Relaxed crystal structures

Ba2HoInSe5 (Cmc21), relaxed in r2SCAN+rVV10:
{"group": "Cmc2_1", "cell": {"a": 4.261, "b": 18.785, "c": 13.343}, "sites": [["Ba", "4a", 0, 0.1174, 0], ["Ba", "4a", 0, 0.133, 0.3682], ["Ho", "4a", 0, 0.2109, 0.6638], ["In", "4a", 0, 0.4479, 0.2449], ["Se", "4a", 0, 0.0499, 0.6315], ["Se", "4a", 0, 0.2911, 0.0254], ["Se", "4a", 0, 0.3124, 0.3117], ["Se", "4a", 0, 0.356, 0.6814], ["Se", "4a", 0, 0.4948, 0.9159]]}

Ba2HoInTe5 (Cmc21), relaxed in r2SCAN+rVV10:
{"group": "Cmc2_1", "cell": {"a": 4.538, "b": 20.236, "c": 14.2}, "sites": [["Ba", "4a", 0, 0.1193, 0], ["Ba", "4a", 0, 0.1308, 0.3669], ["Ho", "4a", 0, 0.2091, 0.6643], ["In", "4a", 0, 0.4439, 0.2488], ["Te", "4a", 0, 0.0496, 0.6312], ["Te", "4a", 0, 0.2921, 0.0221], ["Te", "4a", 0, 0.3094, 0.3166], ["Te", "4a", 0, 0.3556, 0.6812], ["Te", "4a", 0, 0.4956, 0.9208]]}

La2CuInSe5 (Cmc21), relaxed in r2SCAN+rVV10:
{"group": "Cmc2_1", "cell": {"a": 4.132, "b": 16.969, "c": 12.338}, "sites": [["La", "4a", 0, 0.1133, 0], ["La", "4a", 0, 0.1205, 0.3649], ["In", "4a", 0, 0.1837, 0.6745], ["Cu", "4a", 0, 0.4609, 0.2855], ["Se", "4a", 0, 0.0251, 0.6906], ["Se", "4a", 0, 0.2949, 0.0214], ["Se", "4a", 0, 0.3081, 0.3369], ["Se", "4a", 0, 0.3434, 0.6834], ["Se", "4a", 0, 0.4889, 0.9626]]}

La2CuInS5 (Cmc21), relaxed in r2SCAN+rVV10:
{"group": "Cmc2_1", "cell": {"a": 3.948, "b": 16.607, "c": 11.68}, "sites": [["La", "4a", 0, 0.1118, 0], ["La", "4a", 0, 0.1227, 0.3856], ["In", "4a", 0, 0.1921, 0.6856], ["Cu", "4a", 0, 0.5013, 0.2075], ["S", "4a", 0, 0.0422, 0.6333], ["S", "4a", 0, 0.2904, 0.031], ["S", "4a", 0, 0.3017, 0.3382], ["S", "4a", 0, 0.3531, 0.6881], ["S", "4a", 0, 0.5021, 0.9024]]}

Ba2ScInSe5 (Cmc21), relaxed in r2SCAN+rVV10:
{"group": "Cmc2_1", "cell": {"a": 4.194, "b": 18.638, "c": 13.257}, "sites": [["Ba", "4a", 0, 0.1188, 0], ["Ba", "4a", 0, 0.135, 0.3725], ["Sc", "4a", 0, 0.2126, 0.6647], ["In", "4a", 0, 0.4457, 0.2441], ["Se", "4a", 0, 0.0538, 0.6291], ["Se", "4a", 0, 0.2907, 0.0344], ["Se", "4a", 0, 0.3095, 0.3079], ["Se", "4a", 0, 0.351, 0.6829], ["Se", "4a", 0, 0.4952, 0.9151]]}

Ba2ScInTeSe4 (Cmc21), relaxed in r2SCAN+rVV10:
{"group": "Cmc2_1", "cell": {"a": 4.232, "b": 18.6, "c": 13.633}, "sites": [["Ba", "4a", 0, 0.1204, 0], ["Ba", "4a", 0, 0.1363, 0.3982], ["Sc", "4a", 0, 0.2093, 0.6805], ["In", "4a", 0, 0.453, 0.2567], ["Se", "4a", 0, 0.0569, 0.6458], ["Se", "4a", 0, 0.2905, 0.0528], ["Se", "4a", 0, 0.3111, 0.3176], ["Te", "4a", 0, 0.3615, 0.6971], ["Se", "4a", 0, 0.496, 0.9291]]}

Ba2LuInTe5 (Cmc21), relaxed in r2SCAN+rVV10:
{"group": "Cmc2_1", "cell": {"a": 4.519, "b": 20.19, "c": 14.193}, "sites": [["Ba", "4a", 0, 0.1196, 0], ["Ba", "4a", 0, 0.1315, 0.3677], ["Lu", "4a", 0, 0.2091, 0.6642], ["In", "4a", 0, 0.4439, 0.2493], ["Te", "4a", 0, 0.051, 0.6313], ["Te", "4a", 0, 0.2919, 0.0239], ["Te", "4a", 0, 0.3088, 0.3147], ["Te", "4a", 0, 0.3545, 0.6815], ["Te", "4a", 0, 0.4955, 0.9211]]}

Ba2ScInTe5 (Cmc21), relaxed in r2SCAN+rVV10:
{"group": "Cmc2_1", "cell": {"a": 4.481, "b": 20.082, "c": 14.122}, "sites": [["Ba", "4a", 0, 0.1201, 0], ["Ba", "4a", 0, 0.133, 0.3715], ["Sc", "4a", 0, 0.2105, 0.6653], ["In", "4a", 0, 0.4431, 0.2493], ["Te", "4a", 0, 0.0536, 0.6304], ["Te", "4a", 0, 0.2914, 0.0309], ["Te", "4a", 0, 0.3072, 0.3123], ["Te", "4a", 0, 0.3516, 0.683], ["Te", "4a", 0, 0.4954, 0.9214]]}
